Relaxed point defects in OAl2Si34C35 (Pmm2)

Each is one defect in a periodic cell, named by the atoms that it adds and removes. Nearby atoms may have rearranged, and its site needn't be the most stable one. Unless it was free, the lattice is the bulk crystal's, which may come from another functional.

One interstitial C atom (Al2C36OSi34, charge -4), loosely relaxed in r2SCAN:
73
Lattice="0 0 8.731 9.2519 0 0 0 9.2594 0" pbc="T T T"
C 3.068 3.136 0.035
C 6.182 3.132 0.032
C 3.075 6.233 0.022
C 6.17 6.232 0.021
C 0.007 1.607 0.112
C 0.004 3.131 0.211
O 9.241 8.538 0.185
Al 1.383 0.237 1.012
Al 7.856 0.224 1.015
Si 4.624 0.065 1.061
Si 4.625 3.124 1.111
Si 1.523 6.25 1.125
Si 4.622 6.24 1.098
Si 7.725 6.246 1.124
Si 1.555 3.157 1.212
Si 7.696 3.155 1.208
C 4.624 1.595 2.209
C 1.564 4.729 2.241
C 4.624 4.697 2.178
C 7.682 4.725 2.237
C 1.536 7.76 2.22
C 4.624 7.774 2.175
C 7.709 7.753 2.221
C 1.572 1.707 2.355
C 7.681 1.702 2.35
Si 0 1.638 3.326
Si 3.089 1.609 3.327
Si 6.161 1.606 3.325
Si 3.101 4.709 3.291
Si 6.148 4.704 3.291
Si 9.249 4.708 3.299
Si 3.065 7.778 3.259
Si 6.182 7.777 3.26
Si 9.25 7.77 3.257
C 9.25 0.046 4.349
C 3.093 0.031 4.379
C 6.155 0.031 4.379
C 3.127 3.188 4.384
C 6.125 3.185 4.381
C 9.25 3.19 4.408
C 3.105 6.229 4.385
C 6.142 6.227 4.385
C 9.25 6.227 4.408
Si 1.57 3.164 5.437
Si 7.679 3.162 5.44
Si 1.516 0.02 5.46
Si 7.729 0.02 5.461
Si 4.624 0.05 5.472
Si 4.626 3.168 5.492
Si 1.556 6.193 5.471
Si 4.621 6.236 5.488
Si 7.694 6.193 5.472
C 1.636 1.624 6.409
C 7.608 1.619 6.414
C 4.621 1.622 6.548
C 1.575 7.716 6.548
C 7.669 7.713 6.548
C 1.543 4.652 6.578
C 4.625 4.697 6.6
C 7.706 4.653 6.578
C 4.623 7.765 6.563
Si 9.25 1.156 7.164
Si 3.059 1.596 7.63
Si 6.183 1.597 7.629
Si 9.248 7.633 7.562
Si -0.001 4.544 7.699
Si 3.07 4.683 7.681
Si 6.178 4.68 7.679
Si 3.085 7.783 7.66
Si 6.161 7.783 7.659
C 3.095 0.069 8.687
C 6.149 0.069 8.687
C 9.248 6.088 8.72

One interstitial C atom (Al2C36OSi34, charge +1, atomic moments summing to 0.6 μB), loosely relaxed in r2SCAN:
73
Lattice="0 0 8.731 9.2519 0 0 0 9.2594 0" pbc="T T T"
C 0.016 3.031 0.04
C 3.082 6.143 0.017
C 6.173 6.158 0.018
C 0.001 6.172 0.05
Si 4.679 3.209 0.897
Si 4.573 9.076 0.853
Si 1.573 3.059 1.133
Si 7.71 3.079 1.123
Si 1.554 6.149 1.132
Si 4.627 6.151 1.104
Si 7.701 6.159 1.132
Al 1.589 9.221 1.13
Al 7.629 9.243 1.143
C 4.631 1.502 1.55
C 1.549 4.597 2.191
C 4.642 4.577 2.187
C 7.719 4.61 2.191
C 1.523 7.631 2.234
C 7.723 7.644 2.231
C 4.612 7.72 2.178
C 1.548 1.566 2.255
C 7.701 1.597 2.253
C 4.623 1.529 2.867
Si -0.001 1.543 3.307
Si 0.006 4.606 3.285
Si 3.078 4.587 3.283
Si 6.195 4.617 3.292
Si 3.057 7.677 3.288
Si 6.18 7.708 3.276
Si 9.249 7.672 3.289
Si 2.915 1.482 3.513
Si 6.332 1.587 3.51
C 0.008 3.081 4.407
C 3.064 3.093 4.446
C 0.002 6.136 4.378
C 3.09 6.129 4.371
C 6.167 6.161 4.371
C 6.191 9.219 4.429
C 9.245 9.232 4.379
C 6.221 3.145 4.479
C 3.03 9.164 4.465
Si 1.53 6.126 5.449
Si 7.726 6.148 5.449
Si 1.519 3.091 5.506
Si 4.635 3.092 5.5
Si 7.755 3.116 5.52
Si 4.628 6.139 5.45
Si 1.495 9.195 5.499
Si 4.619 9.217 5.492
Si 7.737 9.221 5.485
C 4.626 1.536 6.536
C 4.622 7.655 6.536
C 1.522 1.504 6.569
C 7.73 1.515 6.571
C 1.535 4.62 6.582
C 4.634 4.626 6.573
C 7.748 4.649 6.581
C 1.503 7.656 6.566
C 7.725 7.687 6.568
Si 3.087 1.507 7.619
Si 6.165 1.522 7.621
Si 0.001 1.578 7.608
Si 3.079 4.629 7.638
Si 6.202 4.651 7.624
Si 3.066 7.645 7.602
Si 9.243 7.605 7.608
Si 6.164 7.667 7.618
Si 0.012 4.621 7.677
C 3.05 9.184 8.588
C 6.145 9.213 8.622
O 9.241 9.24 8.623
C 3.068 3.075 8.697
C 6.241 3.108 8.662

One interstitial C atom (Al2C36OSi34, charge +3, atomic moments summing to 0.6 μB), loosely relaxed in r2SCAN:
73
Lattice="0 0 8.731 9.2519 0 0 0 9.2594 0" pbc="T T T"
C 0.001 3.084 0.025
C 3.071 3.136 0.034
C 6.182 3.136 0.034
C 0 6.205 0.025
C 3.088 6.187 0.021
C 6.165 6.187 0.021
Al 1.616 0.043 1.118
Al 7.635 0.043 1.118
Si 1.534 3.124 1.141
Si 4.626 3.096 1.116
Si 7.719 3.124 1.142
Si 1.55 6.184 1.118
Si 4.626 6.166 1.111
Si 7.703 6.184 1.119
Si 4.625 9.25 1.308
C 1.542 1.624 2.219
C 4.626 1.567 2.237
C 7.708 1.623 2.219
C 1.539 4.65 2.2
C 4.627 4.627 2.207
C 7.714 4.651 2.2
C 1.545 7.69 2.189
C 4.626 7.688 2.237
C 7.707 7.69 2.189
Si 0 1.577 3.284
Si 3.063 1.561 3.31
Si 6.188 1.56 3.31
Si 3.079 4.632 3.289
Si 6.175 4.632 3.289
Si 0.001 4.659 3.287
Si 0.001 7.731 3.264
Si 3.054 7.694 3.296
Si 6.198 7.694 3.295
C 0.001 0.019 4.365
C 0.001 3.119 4.383
C 3.092 3.077 4.423
C 6.161 3.077 4.424
C 0.001 6.198 4.382
C 3.076 6.16 4.383
C 6.177 6.161 4.383
C 3.073 9.257 4.375
C 6.18 9.257 4.374
Si 1.532 0.001 5.444
Si 7.722 0.001 5.444
Si 4.626 6.127 5.433
Si 4.627 9.172 5.404
Si 1.525 3.134 5.458
Si 4.626 3.136 5.481
Si 7.729 3.134 5.458
Si 1.534 6.17 5.458
Si 7.719 6.17 5.459
C 1.509 1.553 6.549
C 7.744 1.554 6.55
C 4.626 7.647 6.503
C 1.541 4.647 6.574
C 4.627 4.617 6.587
C 7.713 4.647 6.574
C 1.539 7.743 6.572
C 7.713 7.743 6.572
C 4.627 1.396 6.682
Si 0 1.638 7.6
Si 6.302 1.706 7.649
Si 0 7.644 7.588
Si 3.107 7.641 7.591
Si 6.146 7.64 7.591
Si 2.95 1.706 7.651
Si 0.001 4.65 7.651
Si 3.078 4.663 7.659
Si 6.176 4.663 7.659
C 4.626 0.583 8.008
O -0.001 0.034 8.603
C 3.323 0.044 8.586
C 5.928 0.043 8.584

One interstitial C atom (Al2C36OSi34, charge -1, atomic moments summing to 0.6 μB), loosely relaxed in r2SCAN:
73
Lattice="0 0 8.731 9.2519 0 0 0 9.2594 0" pbc="T T T"
O 0.02 0.003 0.849
Si 4.629 0 1.048
Si 1.549 3.072 1.105
Si 4.626 3.077 1.076
Si 7.702 3.072 1.105
Si 1.549 6.187 1.105
Si 4.625 6.183 1.075
Si 7.702 6.187 1.104
Al 1.719 0 1.31
Al 7.556 0 1.294
C 4.625 4.63 2.147
C 4.626 1.543 2.174
C 1.539 4.63 2.158
C 7.713 4.629 2.158
C 4.626 7.716 2.174
C 1.575 1.659 2.291
C 7.681 1.655 2.286
C 1.576 7.601 2.29
C 7.681 7.604 2.285
Si 3.093 4.63 3.247
Si 6.158 4.63 3.246
Si 0.001 1.585 3.29
Si 3.102 1.584 3.299
Si 6.152 1.581 3.294
Si 0.001 4.63 3.255
Si 0.002 7.675 3.289
Si 3.102 7.676 3.299
Si 6.152 7.679 3.294
C 0 0.001 4.345
C 6.149 0 4.348
C 3.102 0 4.351
C -0.001 3.122 4.382
C 3.117 3.126 4.372
C 6.136 3.124 4.367
C -0.001 6.139 4.381
C 3.116 6.134 4.373
C 6.136 6.136 4.368
Si 1.552 0 5.413
Si 7.697 0 5.409
Si 1.563 3.118 5.425
Si 7.686 3.12 5.422
Si 1.563 6.141 5.425
Si 7.686 6.14 5.423
Si 4.625 0 5.452
Si 4.627 3.113 5.471
Si 4.627 6.146 5.472
C 1.576 1.575 6.471
C 4.625 1.558 6.525
C 7.669 1.576 6.464
C 1.575 7.686 6.472
C 4.624 7.702 6.526
C 7.67 7.684 6.464
C 1.551 4.63 6.554
C 4.626 4.629 6.582
C 7.703 4.629 6.553
Si 9.244 1.655 7.461
Si 9.244 7.606 7.462
Si 3.084 1.542 7.619
Si 6.165 1.543 7.618
Si 0.001 4.63 7.641
Si 3.084 7.718 7.62
Si 6.165 7.717 7.619
Si 3.082 4.63 7.653
Si 6.17 4.629 7.651
C 9.22 0 8.202
C 3.105 0 8.67
C 6.149 0 8.668
C -0.001 3.064 8.72
C 3.079 3.078 8.724
C 6.172 3.079 8.724
C 3.079 6.181 8.724
C 6.172 6.18 8.724
C 9.251 6.196 8.72

One interstitial C atom (Al2C36OSi34, charge -3, atomic moments summing to 0.4 μB), loosely relaxed in r2SCAN:
73
Lattice="0 0 8.731 9.2519 0 0 0 9.2594 0" pbc="T T T"
C 3.066 3.134 0.033
C 6.184 3.131 0.032
C 9.249 6.064 0.005
C 3.075 6.233 0.019
C 6.172 6.232 0.019
O 9.243 8.57 0.097
C 0.003 1.604 0.156
C 0.003 3.135 0.223
Al 1.386 0.231 1.008
Al 7.856 0.221 1.009
Si 4.623 0.065 1.06
Si 4.625 3.125 1.11
Si 1.531 6.245 1.129
Si 4.623 6.24 1.096
Si 7.716 6.241 1.128
Si 1.561 3.159 1.217
Si 7.69 3.155 1.214
C 4.624 1.594 2.207
C 1.567 4.729 2.244
C 4.624 4.695 2.18
C 7.681 4.725 2.242
C 1.529 7.761 2.213
C 4.624 7.774 2.173
C 7.718 7.756 2.214
C 1.573 1.703 2.357
C 7.678 1.698 2.354
Si 0 1.641 3.326
Si 3.092 1.61 3.325
Si 6.156 1.608 3.324
Si 3.102 4.709 3.296
Si 6.146 4.707 3.295
Si 9.25 4.706 3.3
Si 3.065 7.777 3.254
Si 6.182 7.776 3.254
Si 9.25 7.765 3.259
C 3.098 0.031 4.377
C 6.15 0.031 4.376
C 9.25 0.044 4.36
C 3.128 3.185 4.386
C 6.122 3.183 4.384
C 9.25 3.188 4.409
C 3.103 6.233 4.389
C 6.144 6.231 4.388
C 9.249 6.225 4.405
Si 1.536 0.014 5.434
Si 7.71 0.014 5.433
Si 1.571 3.166 5.428
Si 7.678 3.164 5.429
Si 4.624 0.049 5.474
Si 4.625 3.172 5.492
Si 1.553 6.193 5.464
Si 4.623 6.237 5.49
Si 7.696 6.193 5.465
C 1.622 1.608 6.411
C 7.622 1.605 6.414
C 4.622 1.624 6.546
C 1.553 7.725 6.549
C 7.691 7.723 6.548
C 1.544 4.65 6.577
C 7.705 4.65 6.578
C 4.625 4.697 6.601
C 4.623 7.765 6.565
Si 9.248 1.289 7.205
Si 3.066 1.593 7.638
Si 6.178 1.592 7.638
Si 9.248 7.544 7.58
Si -0.001 4.536 7.698
Si 3.072 4.681 7.682
Si 6.176 4.679 7.681
Si 3.081 7.787 7.664
Si 6.164 7.785 7.663
C 3.095 0.07 8.688
C 6.15 0.068 8.687

O in place of one Al atom (AlC35O2Si34, charge +1), loosely relaxed in r2SCAN:
72
Lattice="0 0 8.731 9.2519 0 0 0 9.2594 0" pbc="T T T"
C 3.095 3.091 0.009
C 6.172 3.082 0
C 3.095 6.161 0.012
C 6.171 6.166 0.004
C 9.248 6.212 0.002
C 3.033 9.255 0.164
Si 1.556 3.047 1.053
Si 4.643 3.083 1.103
Si 7.704 3.078 1.11
Si 1.556 6.201 1.057
Si 4.642 6.167 1.106
Si 7.705 6.173 1.112
Si 4.662 9.255 1.137
Al 7.688 9.255 1.062
O 1.857 9.258 1.331
C 1.63 1.427 2.173
C 4.663 1.544 2.201
C 7.742 1.582 2.202
C 1.54 4.623 2.175
C 4.627 4.624 2.193
C 7.712 4.625 2.182
C 4.662 7.707 2.202
C 7.744 7.669 2.204
C 1.628 7.815 2.18
Si 3.151 1.519 3.304
Si 6.206 1.543 3.281
Si 9.249 1.497 3.259
Si 0.002 4.626 3.265
Si 3.084 4.626 3.273
Si 6.169 4.627 3.283
Si 3.151 7.731 3.306
Si 6.206 7.709 3.282
Si 9.25 7.753 3.262
C 0.032 3.069 4.346
C 0.032 6.182 4.348
C 3.077 3.077 4.363
C 6.163 3.082 4.378
C 3.077 6.172 4.365
C 6.163 6.17 4.381
C 0.002 9.256 4.381
C 3.102 9.256 4.395
C 6.167 9.256 4.374
Si 7.71 3.08 5.44
Si 7.712 6.171 5.443
Si 1.544 3.08 5.46
Si 4.616 3.08 5.468
Si 1.544 6.17 5.463
Si 4.617 6.17 5.471
Si 1.544 9.254 5.46
Si 4.629 9.254 5.485
Si 7.695 9.255 5.451
C 7.68 1.542 6.536
C 7.727 4.624 6.538
C 7.681 7.709 6.538
C 1.519 1.521 6.573
C 4.58 1.532 6.576
C 1.55 4.624 6.554
C 4.624 4.623 6.553
C 1.518 7.73 6.576
C 4.584 7.718 6.576
Si 6.131 1.535 7.646
Si 9.206 1.547 7.581
Si 0.006 4.626 7.632
Si 3.092 4.627 7.641
Si 6.175 4.626 7.641
Si 6.133 7.712 7.648
Si 9.206 7.703 7.584
Si 3.036 1.547 7.693
Si 3.037 7.703 7.692
O 9.052 9.255 8.439
C 9.247 3.038 8.73
C 6.079 9.254 8.675

O in place of one Al atom (AlC35O2Si34, charge -1), loosely relaxed in r2SCAN:
72
Lattice="0 0 8.731 9.2519 0 0 0 9.2594 0" pbc="T T T"
C 6.167 3.078 0.004
C 6.166 6.174 0.004
Si 4.611 0.002 1.059
Si 1.55 3.042 1.088
Si 4.623 3.078 1.093
Si 7.708 3.071 1.105
Si 1.544 6.222 1.09
Si 4.621 6.181 1.093
Si 7.706 6.179 1.106
Al 7.729 9.249 1.072
O 1.746 0.23 1.534
C 1.567 1.519 2.248
C 4.633 1.54 2.184
C 7.737 1.585 2.208
C 1.54 4.617 2.167
C 4.624 4.629 2.179
C 7.72 4.624 2.167
C 4.624 7.723 2.181
C 7.727 7.658 2.213
C 1.526 7.636 2.3
Si 6.186 1.541 3.258
Si 9.242 1.543 3.285
Si 3.114 1.553 3.305
Si 0.004 4.628 3.271
Si 3.08 4.632 3.269
Si 6.174 4.628 3.26
Si 3.086 7.728 3.277
Si 6.177 7.711 3.258
Si 9.237 7.705 3.287
C 3.092 0.002 4.377
C 0.012 3.092 4.378
C 3.093 3.103 4.38
C 6.171 3.093 4.356
C 3.088 6.166 4.371
C 6.164 6.163 4.358
C 9.248 6.153 4.39
C 6.166 9.256 4.356
C 9.243 9.256 4.374
Si 1.542 9.258 5.445
Si 7.697 9.255 5.443
Si 1.546 3.091 5.462
Si 4.636 3.1 5.457
Si 7.706 3.091 5.451
Si 1.541 6.167 5.459
Si 4.626 6.162 5.455
Si 7.699 6.158 5.453
Si 4.629 9.257 5.463
C 1.533 1.532 6.548
C 7.695 1.543 6.532
C 4.626 1.568 6.519
C 1.53 7.726 6.549
C 4.618 7.692 6.528
C 7.69 7.708 6.532
C 1.548 4.628 6.561
C 4.629 4.63 6.561
C 7.704 4.623 6.561
Si 3.087 1.529 7.64
Si 6.145 1.53 7.635
Si 9.237 1.542 7.577
Si 0.003 4.626 7.639
Si 6.142 7.723 7.637
Si 9.233 7.705 7.577
Si 3.088 4.631 7.654
Si 6.164 4.627 7.655
Si 3.075 7.739 7.653
O 9.067 9.252 8.417
C 3.201 0.013 8.62
C 9.251 3.034 8.726
C 3.085 3.079 8.727
C 3.082 6.18 8.73
C 9.246 6.213 8.727
C 6.129 9.256 8.679

O in place of one Al atom (AlC35O2Si34, charge -3), loosely relaxed in r2SCAN:
72
Lattice="0 0 8.731 9.2519 0 0 0 9.2594 0" pbc="T T T"
C 3.106 3.089 0.001
C 6.188 3.077 0.016
C 6.17 6.175 0.016
C 6.257 9.244 0.008
Si 4.652 0.007 1.039
Si 1.579 3.044 1.131
Si 7.74 3.047 1.111
Si 4.637 3.073 1.097
Si 1.54 6.183 1.095
Si 4.619 6.194 1.098
Si 7.703 6.174 1.13
Al 8.063 9.168 1.16
O 0.747 8.694 1.543
C 4.668 1.547 2.184
C 7.791 1.577 2.221
C 4.633 4.636 2.178
C 7.734 4.607 2.173
C 1.545 4.658 2.161
C 1.397 7.65 2.24
C 4.614 7.728 2.186
C 1.593 1.739 2.318
C 7.679 7.592 2.286
Si 6.225 1.536 3.241
Si 3.087 1.578 3.247
Si 3.037 7.785 3.232
Si 0.084 1.558 3.262
Si 0.02 4.618 3.286
Si 3.081 4.642 3.266
Si 6.18 4.624 3.262
Si 6.15 7.698 3.274
Si 9.193 7.647 3.352
C 3.067 6.2 4.343
C 3.103 0.033 4.367
C 0.013 3.105 4.412
C 3.136 3.126 4.394
C 6.188 3.095 4.353
C 6.151 6.147 4.375
C 9.23 6.119 4.442
C 0.009 9.252 4.377
C 6.177 9.257 4.357
Si 1.562 0.011 5.437
Si 7.715 0.008 5.436
Si 7.714 3.107 5.448
Si 4.639 0.012 5.462
Si 1.576 3.103 5.455
Si 4.656 3.101 5.466
Si 7.683 6.146 5.476
Si 1.547 6.173 5.467
Si 4.619 6.175 5.454
C 1.57 1.551 6.538
C 4.656 1.57 6.535
C 7.707 1.571 6.512
C 1.563 7.732 6.544
C 4.644 7.698 6.523
C 7.702 7.706 6.523
C 1.563 4.639 6.572
C 4.638 4.641 6.567
C 7.695 4.625 6.582
Si 0.01 1.587 7.534
Si 0.007 4.637 7.646
Si 0.009 7.726 7.554
Si 3.114 1.499 7.681
Si 6.189 1.509 7.661
Si 3.102 4.631 7.664
Si 6.167 4.628 7.674
Si 6.175 7.744 7.659
Si 3.112 7.775 7.673
O 9.077 0.047 8.243
C 3.226 0.001 8.654
C 0.021 3.055 8.722
C 3.087 6.186 8.729
C 9.245 6.232 8.723

O in place of one Al atom (AlC35O2Si34, charge -2, atomic moments summing to 0.6 μB), loosely relaxed in r2SCAN:
72
Lattice="0 0 8.731 9.2519 0 0 0 9.2594 0" pbc="T T T"
C 6.185 3.074 0.008
C 6.171 6.171 0.007
Si 4.647 0.001 1.036
Si 1.574 3.079 1.084
Si 4.64 3.075 1.092
Si 7.729 3.055 1.108
Si 1.544 6.207 1.09
Si 4.624 6.19 1.094
Si 7.703 6.173 1.12
Al 7.987 9.192 1.137
O 0.849 8.844 1.673
C 4.667 1.541 2.178
C 7.777 1.58 2.215
C 4.633 4.632 2.174
C 7.732 4.611 2.169
C 1.544 4.654 2.17
C 4.626 7.725 2.183
C 1.583 1.76 2.337
C 7.703 7.605 2.263
C 1.438 7.682 2.264
Si 6.217 1.535 3.245
Si 3.066 7.758 3.248
Si 0.033 1.531 3.286
Si 3.13 1.556 3.27
Si 0.01 4.62 3.285
Si 3.089 4.643 3.265
Si 6.18 4.625 3.259
Si 6.167 7.698 3.266
Si 9.205 7.655 3.348
C 6.185 3.092 4.349
C 3.101 0.017 4.365
C 0.016 3.096 4.398
C 3.116 3.113 4.377
C 6.158 6.15 4.367
C 9.236 6.121 4.433
C 3.075 6.188 4.35
C 0.004 9.246 4.392
C 6.178 9.254 4.354
Si 1.558 0.002 5.444
Si 7.711 3.099 5.448
Si 7.707 9.258 5.443
Si 4.643 0.004 5.462
Si 1.568 3.096 5.459
Si 4.654 3.095 5.458
Si 7.686 6.145 5.47
Si 1.548 6.168 5.465
Si 4.626 6.172 5.453
C 1.566 1.543 6.539
C 4.647 1.567 6.527
C 7.705 1.56 6.516
C 1.56 7.727 6.544
C 4.636 7.696 6.526
C 7.7 7.7 6.524
C 1.563 4.633 6.568
C 4.635 4.634 6.557
C 7.701 4.621 6.574
Si 0.007 1.567 7.537
Si 0.003 7.717 7.548
Si 0.008 4.637 7.64
Si 3.111 1.497 7.673
Si 6.179 1.51 7.653
Si 3.103 4.636 7.657
Si 6.168 4.624 7.663
Si 6.169 7.737 7.653
Si 3.105 7.776 7.676
O 9.084 0.026 8.284
C 3.204 0.01 8.668
C 0.016 3.045 8.718
C 3.107 3.089 8.724
C 3.089 6.188 8.729
C 9.247 6.233 8.722
C 6.237 9.246 8.727

O in place of one Si atom (Al2C35O2Si33, charge +2), loosely relaxed in r2SCAN:
72
Lattice="0 0 8.731 9.2519 0 0 0 9.2594 0" pbc="T T T"
C 3.091 3.082 0.004
C 6.169 3.089 0.003
C 3.075 6.177 -0.001
C 6.134 6.193 0.011
C 0.002 2.767 0.226
Si 4.624 0.006 1.071
Si 1.592 3.084 1.135
Si 4.631 3.093 1.11
Si 7.668 3.084 1.149
Si 1.528 6.115 1.059
Si 7.662 6.14 1.093
Si 4.61 6.185 1.111
Al 1.59 9.231 1.11
Al 7.648 9.235 1.119
C 1.509 1.572 2.225
C 4.629 1.56 2.198
C 7.731 1.574 2.234
C 1.534 4.618 2.177
C 4.63 4.636 2.197
C 7.712 4.624 2.182
C 1.489 7.613 2.171
C 7.732 7.629 2.191
C 4.618 7.727 2.186
Si 3.056 7.702 3.243
Si 3.083 1.552 3.275
Si 6.173 1.565 3.292
Si 9.249 1.563 3.295
Si 3.079 4.636 3.272
Si 6.179 4.64 3.289
Si 9.251 4.634 3.28
Si 6.177 7.707 3.261
Si 9.244 7.689 3.26
C 3.06 9.257 4.342
C 6.169 0.007 4.353
C 0.006 3.105 4.396
C 3.094 3.105 4.381
C 6.202 3.123 4.413
C 3.094 6.168 4.364
C 6.177 6.172 4.382
C 9.25 6.169 4.382
C 9.246 9.253 4.355
Si 1.535 0.002 5.43
Si 4.622 0.001 5.442
Si 7.706 0.022 5.425
Si 1.537 6.218 5.424
Si 1.53 3.061 5.451
Si 4.64 3.099 5.464
Si 7.764 3.125 5.507
Si 4.633 6.176 5.453
Si 7.722 6.222 5.451
C 1.694 4.655 6.445
C 4.625 1.561 6.517
C 4.652 4.637 6.547
C 4.616 7.709 6.518
C 7.692 7.764 6.543
C 1.541 1.528 6.565
C 7.718 1.551 6.572
C 1.539 7.737 6.552
C 7.797 4.736 6.654
Si 9.233 7.668 7.53
Si 0.003 1.529 7.573
Si 3.114 1.533 7.639
Si 6.145 1.541 7.641
O 9.073 4.912 7.568
Si 3.104 7.727 7.637
Si 6.135 7.735 7.638
Si 3.123 4.634 7.688
Si 6.171 4.654 7.697
C 9.177 6.106 8.617
O 9.247 9.186 8.582
C 3.126 0.004 8.675
C 6.116 0.011 8.675

O in place of one Si atom (Al2C35O2Si33, charge -2), loosely relaxed in r2SCAN:
72
Lattice="0 0 8.731 9.2519 0 0 0 9.2594 0" pbc="T T T"
C 6.111 3.115 0.018
O 0.039 8.858 0.087
Al 7.749 0.017 1.04
Si 1.482 3.009 1.022
Si 4.634 0.005 1.053
Si 4.584 3.091 1.096
Si 7.642 3.106 1.12
Si 1.542 6.15 1.101
Si 4.633 6.189 1.091
Si 7.709 6.183 1.11
Al 1.557 9.203 1.071
C 1.502 4.584 2.132
C 4.627 1.541 2.179
C 1.502 1.565 2.186
C 7.725 1.607 2.208
C 4.618 4.644 2.18
C 7.693 4.646 2.192
C 1.549 7.621 2.233
C 4.65 7.728 2.184
C 7.732 7.672 2.222
Si 3.062 4.612 3.248
Si 3.063 1.538 3.254
Si 6.19 1.558 3.27
Si 9.248 1.57 3.281
Si 6.163 4.647 3.283
Si 9.245 4.626 3.276
Si 0.011 7.708 3.285
Si 3.088 7.698 3.264
Si 6.208 7.739 3.28
C 3.092 3.101 4.334
C 3.103 9.234 4.335
C 0.023 0.014 4.373
C 6.22 0.04 4.409
C 0.006 3.111 4.385
C 6.173 3.101 4.376
C 0.004 6.167 4.387
C 3.084 6.152 4.357
C 6.164 6.191 4.378
Si 4.635 0.018 5.447
Si 4.617 3.089 5.444
Si 4.619 6.167 5.45
Si 1.565 0.049 5.476
Si 7.797 0.075 5.534
Si 1.557 3.041 5.476
Si 7.728 3.144 5.468
Si 1.549 6.166 5.46
Si 7.713 6.207 5.458
C 1.659 1.542 6.457
C 4.639 1.564 6.525
C 1.542 4.624 6.542
C 4.615 4.632 6.549
C 7.687 4.681 6.542
C 4.633 7.705 6.517
C 1.549 7.717 6.554
C 7.741 7.753 6.581
C 7.717 1.7 6.691
Si 3.052 1.526 7.586
Si 3.07 4.62 7.642
Si 6.15 4.645 7.646
Si 9.234 4.618 7.599
Si 0.03 7.646 7.641
Si 3.104 7.727 7.632
Si 6.16 7.746 7.634
Si 6.114 1.573 7.655
O 8.65 1.81 7.888
C 9.08 3.066 8.638
C 6.135 0.017 8.669
C 3.058 3.072 8.717
C 0.001 6.121 8.729
C 3.09 6.172 8.73
C 6.17 6.192 8.726
C 3.138 9.257 8.668

O in place of one Si atom (Al2C35O2Si33, charge -4), loosely relaxed in r2SCAN:
72
Lattice="0 0 8.731 9.2519 0 0 0 9.2594 0" pbc="T T T"
C 3.085 3.091 0.005
C 6.159 3.106 0.012
C 0.045 3.288 0.147
O 0.098 8.886 0.099
Al 7.756 0.1 0.902
Si 1.52 3.113 1.095
Si 4.626 3.092 1.08
Si 7.771 3.119 1.067
Si 1.55 6.174 1.114
Si 4.638 6.179 1.086
Si 7.731 6.197 1.106
Al 1.558 9.255 1.1
Si 4.599 9.252 1.056
C 4.628 1.544 2.172
C 1.537 1.611 2.219
C 7.741 1.617 2.182
C 4.64 4.643 2.188
C 1.587 4.656 2.22
C 7.705 4.663 2.203
C 1.56 7.648 2.241
C 4.627 7.708 2.179
C 7.731 7.707 2.185
Si 6.204 1.554 3.236
Si 6.198 7.725 3.239
Si 0.005 1.578 3.266
Si 3.073 1.559 3.27
Si 0.017 4.641 3.278
Si 3.1 4.644 3.29
Si 6.188 4.643 3.282
Si 0.006 7.716 3.261
Si 3.086 7.706 3.281
C 0.007 0.001 4.345
C 6.169 0.001 4.333
C 3.096 9.248 4.342
C 0.011 3.116 4.376
C 3.108 3.115 4.359
C 6.179 3.092 4.363
C 0.01 6.179 4.393
C 3.111 6.176 4.393
C 6.179 6.188 4.383
Si 7.716 9.256 5.421
Si 4.624 0.027 5.452
Si 1.539 0.061 5.47
Si 1.545 3.045 5.492
Si 4.631 3.078 5.462
Si 7.734 3.094 5.476
Si 1.556 6.171 5.472
Si 4.641 6.174 5.465
Si 7.73 6.174 5.481
C 1.603 1.54 6.467
C 7.547 1.517 6.454
C 1.551 7.731 6.547
C 4.633 7.71 6.523
C 4.598 1.561 6.555
C 1.559 4.634 6.552
C 4.642 4.633 6.556
C 7.726 4.637 6.57
C 7.732 7.744 6.574
Si 3.014 1.544 7.595
Si 3.085 4.62 7.646
Si 0.037 7.687 7.642
Si 3.098 7.74 7.635
Si 6.148 7.735 7.642
Si 6.164 1.528 7.653
Si 0.032 4.591 7.69
Si 6.182 4.62 7.652
O 8.051 1.376 7.797
C 3.108 0.008 8.674
C 0.014 6.191 8.717
C 3.096 6.178 8.726
C 6.18 6.176 8.724
C 6.054 9.225 8.684

O in place of one Si atom (Al2C35O2Si33, charge +1, atomic moments summing to 0.5 μB), loosely relaxed in r2SCAN:
72
Lattice="0 0 8.731 9.2519 0 0 0 9.2594 0" pbc="T T T"
C 3.086 3.077 0.008
C 6.172 3.088 0.007
C 3.07 6.174 0.001
C 6.138 6.19 0.014
C 0.004 2.791 0.178
Si 4.625 0.009 1.072
Si 1.567 3.052 1.131
Si 4.63 3.085 1.105
Si 7.689 3.059 1.132
Si 1.522 6.111 1.062
Si 7.665 6.142 1.097
Si 4.608 6.179 1.108
Al 1.587 9.248 1.118
Al 7.65 9.257 1.125
C 1.535 1.576 2.249
C 4.632 1.558 2.203
C 1.531 4.606 2.171
C 4.63 4.629 2.194
C 7.714 4.615 2.175
C 1.49 7.618 2.17
C 7.731 7.636 2.192
C 4.617 7.721 2.179
C 7.717 1.585 2.251
Si 3.058 7.702 3.244
Si 3.081 1.537 3.286
Si 6.181 1.559 3.302
Si 9.25 1.557 3.29
Si 3.077 4.627 3.268
Si 6.18 4.634 3.284
Si 9.25 4.628 3.275
Si 6.172 7.713 3.259
Si 9.243 7.692 3.262
C 6.165 0 4.36
C 0.005 3.104 4.398
C 3.1 3.102 4.385
C 6.201 3.125 4.419
C 3.093 6.163 4.358
C 6.173 6.173 4.371
C 9.249 6.167 4.381
C 3.073 9.244 4.357
C 9.247 9.253 4.359
Si 7.703 0.02 5.427
Si 1.538 6.214 5.424
Si 7.713 6.223 5.445
Si 1.537 9.257 5.428
Si 4.622 9.251 5.448
Si 1.533 3.06 5.451
Si 4.643 3.096 5.469
Si 7.765 3.126 5.516
Si 4.631 6.175 5.452
C 1.699 4.655 6.443
C 4.627 1.555 6.522
C 4.651 4.636 6.549
C 4.618 7.7 6.527
C 7.692 7.761 6.543
C 1.542 1.524 6.557
C 7.716 1.543 6.563
C 7.789 4.751 6.646
C 1.539 7.733 6.551
O 9.07 4.972 7.544
Si 9.232 7.684 7.533
Si 3.109 1.533 7.638
Si 6.148 1.543 7.64
Si 0.001 1.561 7.574
Si 3.099 7.724 7.639
Si 6.135 7.734 7.64
Si 3.12 4.628 7.693
Si 6.174 4.649 7.7
C 9.175 6.139 8.618
O 9.249 9.195 8.579
C 3.125 0.002 8.676
C 6.121 0.01 8.675
